Relaxed surfaces of TlMg5RhSn11O30 (Cm)

Miller indices refer to the conventional cell with roughly a = 10.3 Å, b = 11.8 Å, c = 10.3 Å, beta = 90.4°. A slab's termination, or an adsorbate's site, needn't be the most stable one. Unless it was free, the lattice is the bulk crystal's, which may come from another functional.

A (130) slab (15 Mg, 90 O, 3 Rh, 33 Sn and 3 Tl atoms), relaxed in r2SCAN with the first 48 atoms held:
144
Lattice="10.2886 0 0 0.0924 16.6083 0 0 0 24.1072" pbc="T T F"
O 5.823 4.357 10.947
O 9.685 4.364 10.928
O 5.743 9.958 10.899
O 9.729 9.968 10.895
O 5.885 15.414 10.907
O 9.746 15.432 10.917
O 2.581 3.58 11.206
O 2.619 9.2 11.19
O 2.643 14.663 11.233
Tl 7.774 8.801 11.342
Mg 7.769 14.263 11.311
Mg 7.708 3.231 11.415
Sn 0.722 2.718 11.537
Sn 4.461 2.709 11.547
Rh 4.532 8.341 11.518
Sn 0.863 8.232 11.56
Sn 0.784 13.8 11.562
Sn 4.522 13.787 11.56
O 9.133 1.921 11.833
O 6.382 12.944 11.831
O 6.32 1.901 11.908
O 9.27 7.409 11.875
O 6.271 7.452 11.858
O 9.194 13.009 11.873
O 1.202 0.903 12.214
O 3.933 0.908 12.21
O 3.968 6.514 12.217
O 1.232 6.409 12.257
O 1.263 11.996 12.27
O 3.994 12.002 12.269
Sn 5.758 0.081 12.523
Sn 9.642 0.117 12.513
Sn 5.765 5.645 12.55
Sn 9.67 5.58 12.575
Sn 5.82 11.178 12.589
Sn 9.704 11.211 12.571
Mg 2.64 5.156 12.737
Mg 2.653 10.64 12.717
O 7.807 15.891 12.768
Mg 2.684 16.203 12.786
O 7.732 4.814 12.867
O 7.777 10.42 12.939
O 0.674 3.956 13.196
O 4.452 4 13.179
O 0.692 9.521 13.168
O 4.567 9.513 13.212
O 4.598 15.033 13.171
O 0.722 15.068 13.197
O 9.751 2.828 7.221
O 5.819 8.286 7.216
O 9.737 8.294 7.231
O 5.713 2.79 7.262
O 5.885 13.827 7.285
O 9.764 13.835 7.266
Tl 7.73 1.855 7.471
O 2.619 7.56 7.582
O 2.655 13.099 7.558
O 2.597 2.07 7.658
Mg 7.764 7.297 7.723
O 9.236 0.298 7.812
Mg 7.789 12.839 7.803
Sn 0.788 1.305 7.941
Sn 0.734 6.848 7.941
Sn 4.526 6.849 7.942
Sn 0.764 12.385 7.933
Sn 4.549 12.391 7.935
Rh 4.535 1.267 8.047
O 9.192 11.453 8.042
O 6.382 5.909 8.062
O 9.164 5.928 8.069
O 6.388 11.442 8.102
O 6.301 0.47 8.393
O 4.003 10.532 8.42
O 4.046 16.035 8.397
O 1.223 4.997 8.522
O 4.005 5.012 8.486
O 1.264 10.527 8.476
O 1.271 16.082 8.645
Sn 9.718 9.667 8.747
Sn 5.839 4.15 8.835
Sn 9.665 4.155 8.842
Sn 5.814 9.641 8.757
Sn 5.868 15.186 8.825
Sn 9.732 15.178 8.807
Mg 2.64 3.671 8.981
O 7.776 8.879 9.072
Mg 2.66 9.235 9.091
Mg 2.67 14.772 9.075
O 7.815 14.4 9.193
O 7.763 3.401 9.254
O 0.632 2.538 9.532
O 4.503 2.592 9.487
O 0.733 8.091 9.54
O 4.526 8.068 9.527
O 0.797 13.596 9.544
O 4.488 13.616 9.539
O 9.652 0.332 14.542
O 5.687 0.353 14.56
O 5.87 5.788 14.572
O 9.618 5.798 14.573
O 9.659 11.346 14.588
O 5.908 11.362 14.6
O 2.593 5.07 14.899
O 2.605 10.588 14.872
O 2.668 16.221 14.864
Mg 7.721 4.648 15.037
Mg 7.747 10.235 15.114
Tl 7.795 15.775 15.054
Sn 0.712 4.246 15.312
Sn 4.478 4.239 15.311
Sn 0.734 9.762 15.287
Sn 4.506 9.757 15.288
Sn 0.888 15.298 15.308
Rh 4.574 15.398 15.297
O 6.312 3.339 15.589
O 9.146 3.375 15.596
O 6.363 8.906 15.642
O 9.156 8.911 15.599
O 9.306 14.421 15.668
O 6.287 14.523 15.776
O 1.22 7.97 15.999
O 1.273 13.485 16.043
O 4.002 13.599 16.012
O 1.223 2.468 16.074
O 3.936 2.49 16.116
O 3.997 7.985 16.051
Sn 5.746 1.521 16.228
Sn 9.685 1.544 16.173
Sn 5.84 7.045 16.16
Sn 9.65 7.052 16.154
Sn 9.715 12.538 16.21
Sn 5.784 12.613 16.186
Mg 2.61 1.024 16.333
Mg 2.608 6.592 16.315
Mg 2.674 12.132 16.283
O 7.746 6.34 16.511
O 7.756 11.942 16.51
O 7.739 0.907 16.57
O 0.643 0.056 16.84
O 0.659 5.609 16.846
O 4.535 5.601 16.842
O 4.495 11.14 16.818
O 4.512 0.032 16.936
O 0.696 11.092 16.865

A (010) slab (10 Mg, 60 O, 2 Rh, 22 Sn and 2 Tl atoms), relaxed in r2SCAN:
96
Lattice="10.2886 0 0 0.0616 10.3411 0 0 0 24.4753" pbc="T T F"
O 4.013 9.848 6.988
O 9.143 0.487 7.099
O 1.274 9.852 7.146
O 2.594 2.227 7.242
O 4.538 7.251 7.2
O 7.795 8.156 7.199
O 6.319 0.421 7.252
O 5.812 2.943 7.265
O 9.68 2.991 7.267
O 0.708 7.327 7.309
Sn 5.815 8.846 7.308
Sn 0.718 1.437 7.361
Sn 4.471 1.404 7.371
Mg 7.713 1.866 7.435
Mg 2.672 8.401 7.415
Sn 9.722 8.922 7.367
O 6.28 5.718 9.047
Sn 5.762 3.77 9.15
O 7.736 2.882 9.249
Sn 9.688 3.697 9.179
O 1.244 4.601 9.21
O 3.978 4.711 9.185
O 9.279 5.666 9.214
Sn 0.866 6.557 9.206
Rh 4.553 6.685 9.182
O 0.746 1.934 9.32
O 4.369 1.969 9.312
Mg 2.644 3.257 9.301
Tl 7.772 7.148 9.308
O 2.639 7.6 9.292
O 5.727 8.421 9.304
O 9.645 8.493 9.341
O 6.318 0.507 11.184
Mg 7.693 1.947 11.167
O 5.811 3.175 11.156
O 9.699 3.179 11.191
O 0.659 7.185 11.189
Mg 2.643 8.39 11.215
O 9.123 0.58 11.302
Sn 0.721 1.416 11.311
Sn 4.458 1.395 11.283
O 2.577 2.343 11.324
O 4.625 7.138 11.264
Sn 5.812 8.929 11.338
Sn 9.684 8.99 11.34
O 1.252 9.816 11.309
O 3.988 9.814 11.308
O 7.76 8.092 11.385
O 7.729 2.921 13.09
Sn 5.781 3.759 13.137
Sn 9.653 3.819 13.136
O 4.594 1.967 13.211
O 1.221 4.645 13.166
O 3.957 4.643 13.167
O 9.154 5.751 13.173
Sn 0.752 6.586 13.164
Sn 4.489 6.565 13.193
O 2.607 7.514 13.151
O 0.628 2.015 13.286
Mg 2.612 3.219 13.26
O 6.349 5.677 13.291
Mg 7.724 7.117 13.308
O 5.841 8.346 13.319
O 9.729 8.349 13.284
O 9.614 3.322 15.135
Tl 7.741 1.977 15.167
O 2.609 2.43 15.183
O 5.696 3.251 15.171
O 0.777 7.105 15.155
O 4.4 7.139 15.163
O 7.767 8.052 15.227
Mg 2.675 8.428 15.174
O 9.248 0.496 15.261
Sn 0.835 1.386 15.269
Rh 4.523 1.515 15.293
Sn 5.793 8.941 15.326
Sn 9.719 8.868 15.296
O 1.274 9.771 15.266
O 4.009 9.882 15.29
O 6.249 0.547 15.428
Mg 7.744 7.036 17.04
Mg 2.642 3.23 17.06
Sn 9.692 3.751 17.109
Sn 0.749 6.607 17.114
Sn 4.502 6.575 17.104
O 0.677 2.156 17.167
Sn 5.784 3.675 17.167
O 6.35 5.592 17.224
O 2.625 7.397 17.234
O 5.843 8.114 17.21
O 9.711 8.161 17.209
O 4.508 2.081 17.275
O 7.764 2.985 17.277
O 1.244 4.681 17.329
O 9.174 5.658 17.376
O 3.982 4.677 17.487

A (001) slab (5 Mg, 30 O, 1 Rh, 11 Sn and 1 Tl atoms), relaxed in r2SCAN with the first 18 atoms held:
48
Lattice="7.8716 0 0 -1.0786 7.7973 0 0 0 23.3093" pbc="T T F"
O 6.955 4.996 10.441
O 3.996 7.574 10.441
Sn 3.975 1.53 10.506
O 2.103 2.414 10.455
Sn 0.971 4.147 10.506
Sn 5.888 6.759 10.617
O 0.376 0.431 10.997
O 5.258 2.978 10.997
O 2.23 5.617 10.997
O 3.362 0.825 12.359
Mg 1.252 1.437 12.412
O 0.357 3.443 12.359
Mg 6.139 4.091 12.395
O 5.201 5.97 12.366
Mg 3.212 6.642 12.395
O 0.292 0.335 13.732
O 5.244 2.96 13.728
O 2.214 5.601 13.728
Tl 5.439 6.243 7.093
O 6.538 4.272 7.324
O 3.336 7.062 7.324
O 1.593 1.829 7.371
Mg 3.439 1.044 7.501
Mg 0.562 3.55 7.501
O 4.543 2.197 8.586
O 1.554 4.801 8.586
O 6.455 7.41 8.672
O 2.791 0.184 9.244
Sn 0.942 1.082 9.157
O -0.2 2.79 9.244
Sn 5.797 3.66 9.156
O 4.677 5.369 9.205
Sn 2.831 6.244 9.156
O 2.055 2.359 14.272
Sn 3.969 1.548 14.361
Sn 0.99 4.144 14.361
O 6.983 5.024 14.357
Rh 5.83 6.692 14.43
O 4.02 7.605 14.357
Sn 0.875 1.005 15.472
Sn 5.811 3.661 15.502
O 4.709 5.406 15.55
Sn 2.83 6.258 15.502
O 2.796 0.221 15.604
O -0.164 2.799 15.604
O 6.418 7.367 16.139
O 4.589 2.302 16.186
O 1.652 4.861 16.186

A (20-3) slab (20 Mg, 120 O, 4 Rh, 44 Sn and 4 Tl atoms), relaxed in r2SCAN with the first 81 atoms held:
192
Lattice="11.8703 0 0 -5.9351 18.5627 0 0 0 25.5613" pbc="T T F"
O -2 18.054 10.747
O 2 18.054 10.747
O 5.935 17.979 10.799
Tl 0 5.553 10.932
Mg 4.012 5.582 10.993
Mg 7.858 5.582 10.993
Rh 0 18.443 11.046
O 0 11.64 11.116
O 3.972 11.602 11.107
O 7.898 11.602 11.107
Sn -3.949 18.504 11.134
Sn 3.949 18.504 11.134
Sn 3.926 9.403 11.19
Sn 7.945 9.403 11.19
Sn 0 9.477 11.242
Sn 5.935 12.222 11.309
Sn -1.992 12.137 11.386
Sn 1.992 12.137 11.386
O -1.972 9.942 11.53
O 1.972 9.942 11.53
O 5.935 9.886 11.478
Sn 2.014 2.997 11.59
Sn 5.935 2.969 11.601
Sn 9.857 2.997 11.59
Mg 5.935 15.95 11.634
Mg -1.941 15.975 11.671
Mg 1.941 15.975 11.671
O 0 3.403 11.949
O 3.978 3.528 11.898
O 7.892 3.528 11.898
O -2.008 14.019 12.049
O 2.008 14.019 12.049
O 5.935 14.055 12.074
O 0 16.624 12.139
O -3.942 16.69 12.191
O 3.942 16.69 12.191
O 5.935 1.205 12.592
O 2.01 1.255 12.63
O 9.861 1.255 12.63
O 3.998 6.005 12.932
O 7.872 6.005 12.932
O 0 5.935 12.981
O 0 9.097 13.311
O 3.865 9.072 13.278
O 8.005 9.072 13.278
O -2 11.816 13.422
O 2 11.816 13.422
O 5.935 11.924 13.366
O 2 3.795 13.613
O 9.87 3.795 13.613
O 5.935 3.72 13.665
Tl 5.935 9.857 13.798
Rh 0 4.184 13.911
Mg -1.923 9.886 13.859
Mg 1.923 9.886 13.859
Sn 3.949 4.245 14
Sn 7.921 4.245 14
O -1.963 15.905 13.973
O 1.963 15.905 13.973
O 5.935 15.944 13.982
Sn -2.009 13.707 14.056
Sn 2.009 13.707 14.056
Sn 5.935 13.78 14.107
Sn 0 16.525 14.175
O 0 14.19 14.343
Sn -3.943 16.44 14.252
Sn 3.943 16.44 14.252
O -3.963 14.246 14.396
O 3.963 14.246 14.396
Mg 1.941 1.716 14.537
Mg 5.935 1.691 14.5
Mg 9.929 1.716 14.537
Sn 0 7.273 14.466
Sn 3.921 7.301 14.456
Sn 7.949 7.301 14.456
O 5.935 7.706 14.814
O -1.957 7.832 14.764
O 1.957 7.832 14.764
O -3.927 18.323 14.915
O 3.927 18.323 14.915
O 0 18.359 14.94
O 5.935 15.789 7.225
O -1.984 15.912 7.19
O 1.984 15.912 7.19
O 5.935 3.403 7.287
O 2.09 3.324 7.497
O 9.781 3.324 7.497
O 0 0.618 7.807
O 3.906 0.553 7.76
O 7.965 0.553 7.76
Tl 5.935 1.291 7.85
O -2.169 7.085 8.004
O 2.169 7.085 8.004
O 5.935 7.205 8.019
Mg 1.902 1.437 8.096
Mg 9.968 1.437 8.096
O -4.004 13.619 8.078
O 0 13.579 8.054
O 4.004 13.619 8.078
Sn 0 8.014 8.251
Rh 5.935 14.226 8.251
Sn -1.984 14.275 8.304
Sn 1.984 14.275 8.304
Sn 2.012 4.985 8.369
Sn 9.858 4.985 8.369
Sn 5.935 4.868 8.486
O 0 5.499 8.614
Sn 4.008 7.683 8.594
Sn 7.863 7.683 8.594
Sn 5.935 17.358 8.602
O 4.048 5.524 8.746
O 7.822 5.524 8.746
Sn -2.001 17.295 8.671
Sn 2.001 17.295 8.671
Mg 0 11.827 8.989
Mg 3.979 11.783 8.954
Mg 7.891 11.783 8.954
O 3.957 9.675 9.071
O 7.913 9.675 9.071
O -3.967 17.703 9.12
O 3.967 17.703 9.12
O 0 9.885 9.177
O 0 17.576 9.179
O 5.935 12.272 9.303
O -2.012 12.351 9.328
O 2.012 12.351 9.328
O 5.935 15.487 9.668
O -2.026 15.532 9.803
O 2.026 15.532 9.803
O 5.935 1.636 10.084
O 1.95 1.735 10.072
O 9.92 1.735 10.072
O 0 7.655 10.37
O 2.088 4.807 10.462
O 5.935 4.787 10.536
O 9.782 4.807 10.462
O 4.011 7.513 10.588
O 7.859 7.513 10.588
O 0 2.396 14.913
O 3.914 2.402 15.021
O 7.957 2.402 15.021
O 0 5.415 15.472
O 3.944 5.528 15.5
O 7.926 5.528 15.5
O -2.018 10.277 15.756
O 2.018 10.277 15.756
O 5.935 10.251 15.814
O 5.935 13.462 16.135
O -2.119 13.383 16.153
O 2.119 13.383 16.153
O 0 16.173 16.301
O 0 8.125 16.434
O 3.956 8.143 16.418
O 7.914 8.143 16.418
O -3.937 16.135 16.392
O 3.937 16.135 16.392
Mg -4.024 14.091 16.536
Mg 4.024 14.091 16.536
O 1.793 1.741 16.812
O 10.078 1.741 16.812
Rh 5.935 8.363 16.765
Tl 0 14.185 16.808
O 5.935 1.755 16.858
Sn 0 2.747 16.899
Sn -1.983 8.511 16.949
Sn 1.983 8.511 16.949
Sn -4.066 18.126 16.896
Sn 4.066 18.126 16.896
Sn 0 18.179 17.036
Sn 3.883 2.284 17.074
Sn 7.987 2.284 17.074
Sn -2.095 11.557 17.231
Sn 2.095 11.557 17.231
Sn 5.935 11.523 17.312
O 3.768 0.195 17.433
O 8.102 0.195 17.433
Mg 3.757 5.811 17.448
Mg 8.114 5.811 17.448
Mg 0 5.992 17.471
O 5.935 6.695 17.543
O 0 12.24 17.591
O 4.052 12.303 17.602
O 7.818 12.303 17.602
O 5.935 18.261 17.601
O -1.951 6.689 17.729
O 1.951 6.689 17.729
O 3.823 3.918 17.999
O 8.047 3.918 17.999
O 0 4.133 18.142
O 5.935 9.684 18.193
O -2.009 9.967 18.379
O 2.009 9.967 18.379

A (010) slab (20 Mg, 120 O, 4 Rh, 44 Sn and 4 Tl atoms), relaxed in r2SCAN:
192
Lattice="10.2886 0 0 0.1231 20.6822 0 0 0 26.2703" pbc="T T F"
O 9.288 0.437 6.611
O 4.11 20.199 6.816
Tl 7.743 2.018 7.037
O 9.742 3.036 7.146
O 0.741 17.655 7.143
O 7.825 18.477 7.15
O 5.711 2.988 7.155
O 4.553 17.645 7.212
Sn 0.801 1.423 7.286
O 2.609 2.231 7.292
Sn 5.893 19.183 7.267
Sn 9.753 19.225 7.259
Rh 4.537 1.322 7.353
Mg 2.727 18.779 7.352
O 1.322 20.167 7.404
O 6.279 0.44 7.494
O 6.399 5.656 9.025
O 1.275 15.021 9.043
O 4.047 14.988 9.037
Mg 2.661 3.256 9.108
Sn 5.841 3.745 9.109
O 1.217 4.62 9.14
O 4.017 4.682 9.072
O 9.163 5.661 9.054
O 5.843 8.184 9.116
O 9.723 8.17 9.15
O 6.415 16.003 9.107
O 9.213 16.041 9.126
Sn 0.775 16.946 9.093
Sn 4.557 16.903 9.133
O 0.568 1.938 9.226
O 4.513 2.052 9.166
O 7.764 2.863 9.243
Sn 9.661 3.732 9.151
Mg 7.774 7.097 9.237
O 2.62 7.354 9.174
O 0.74 12.511 9.174
O 4.583 12.487 9.171
O 7.812 13.313 9.166
Mg 7.803 17.431 9.153
O 2.659 17.852 9.193
O 5.978 18.656 9.21
O 9.635 18.713 9.205
Sn 0.735 6.576 9.276
Sn 4.54 6.596 9.263
Mg 2.653 13.589 9.301
Sn 5.897 14.067 9.266
Sn 9.714 14.092 9.272
Sn 5.811 8.934 11.037
Sn 9.723 8.96 11.047
O 3.994 9.838 11.046
O 4.043 20.176 11.042
Sn 4.461 1.421 11.15
O 2.591 2.344 11.105
O 5.782 3.172 11.135
O 7.777 8.112 11.057
O 1.273 9.816 11.08
O 6.382 10.857 11.12
O 9.196 10.886 11.089
Sn 0.767 11.756 11.09
Sn 4.543 11.76 11.093
O 0.722 17.497 11.123
O 4.602 17.481 11.115
O 7.819 18.437 11.132
Sn 5.864 19.279 11.148
O 1.32 20.145 11.132
O 6.302 0.526 11.212
O 9.126 0.549 11.226
Sn 0.718 1.404 11.182
Mg 7.708 1.939 11.207
O 9.677 3.179 11.169
O 4.541 7.146 11.176
O 0.747 7.153 11.205
Mg 2.662 8.399 11.194
Mg 7.781 12.262 11.176
O 2.651 12.68 11.175
O 5.94 13.51 11.197
O 9.667 13.523 11.195
Mg 2.704 18.707 11.181
Sn 9.76 19.302 11.16
O 0.73 2.008 13.135
O 4.438 2.03 13.135
O 7.704 2.909 13.135
Mg 2.635 3.283 13.135
Sn 5.764 3.806 13.135
Sn 9.654 3.751 13.135
O 1.225 4.615 13.135
O 3.967 4.726 13.135
O 6.284 5.738 13.135
O 9.255 5.702 13.135
Sn 0.872 6.573 13.135
Rh 4.536 6.694 13.135
Tl 7.77 7.232 13.135
O 2.636 7.619 13.135
O 5.732 8.433 13.135
O 9.746 8.426 13.135
O 0.714 12.296 13.135
O 4.553 12.335 13.135
O 7.782 13.195 13.135
Mg 2.69 13.556 13.135
Sn 9.711 14.029 13.135
Sn 5.838 14.091 13.135
O 1.284 14.929 13.135
O 4.025 15.021 13.135
O 6.298 16.043 13.135
O 9.318 15.995 13.135
Sn 0.9 16.881 13.135
Rh 4.557 16.983 13.135
Tl 7.811 17.461 13.135
O 2.651 17.921 13.135
O 5.727 18.746 13.135
O 9.832 18.704 13.135
O 9.126 0.549 15.045
O 6.302 0.526 15.059
Sn 0.718 1.404 15.089
Sn 4.461 1.421 15.121
Mg 7.708 1.939 15.063
O 5.782 3.172 15.136
O 9.677 3.179 15.101
O 4.541 7.146 15.095
O 0.747 7.153 15.065
Mg 2.662 8.399 15.076
Mg 7.781 12.262 15.095
O 2.651 12.68 15.096
O 5.94 13.51 15.073
O 9.667 13.523 15.075
O 0.722 17.497 15.148
O 7.819 18.437 15.138
Mg 2.704 18.707 15.089
Sn 5.864 19.279 15.122
Sn 9.76 19.302 15.11
O 1.32 20.145 15.138
O 2.591 2.344 15.165
O 7.777 8.112 15.213
Sn 5.811 8.934 15.233
Sn 9.723 8.96 15.223
O 1.273 9.816 15.19
O 3.994 9.838 15.224
O 6.382 10.857 15.15
O 9.196 10.886 15.181
Sn 0.767 11.756 15.18
Sn 4.543 11.76 15.177
O 4.602 17.481 15.155
O 4.043 20.176 15.228
O 0.568 1.938 17.045
O 7.764 2.863 17.027
Sn 0.735 6.576 16.994
Sn 4.54 6.596 17.007
Mg 7.774 7.097 17.033
Mg 2.653 13.589 16.969
Sn 5.897 14.067 17.004
Sn 9.714 14.092 16.999
O 4.513 2.052 17.104
Sn 9.661 3.732 17.12
O 1.217 4.62 17.13
O 2.62 7.354 17.096
O 9.723 8.17 17.12
O 0.74 12.511 17.096
O 4.583 12.487 17.099
O 7.812 13.313 17.104
O 9.213 16.041 17.144
Sn 4.557 16.903 17.137
Mg 7.803 17.431 17.117
O 2.659 17.852 17.077
O 5.978 18.656 17.06
O 9.635 18.713 17.066
Mg 2.661 3.256 17.162
Sn 5.841 3.745 17.162
O 4.017 4.682 17.199
O 6.399 5.656 17.246
O 9.163 5.661 17.216
O 5.843 8.184 17.154
O 1.275 15.021 17.227
O 4.047 14.988 17.233
O 6.415 16.003 17.163
Sn 0.775 16.946 17.178
O 6.279 0.44 18.776
Rh 4.537 1.322 18.918
Mg 2.727 18.779 18.918
O 1.322 20.167 18.866
Sn 0.801 1.423 18.984
O 2.609 2.231 18.978
Sn 5.893 19.183 19.003
Sn 9.753 19.225 19.011
O 5.711 2.988 19.115
O 9.742 3.036 19.124
O 4.553 17.645 19.058
O 0.741 17.655 19.127
O 7.825 18.477 19.12
Tl 7.743 2.018 19.233
O 4.11 20.199 19.454
O 9.288 0.437 19.66
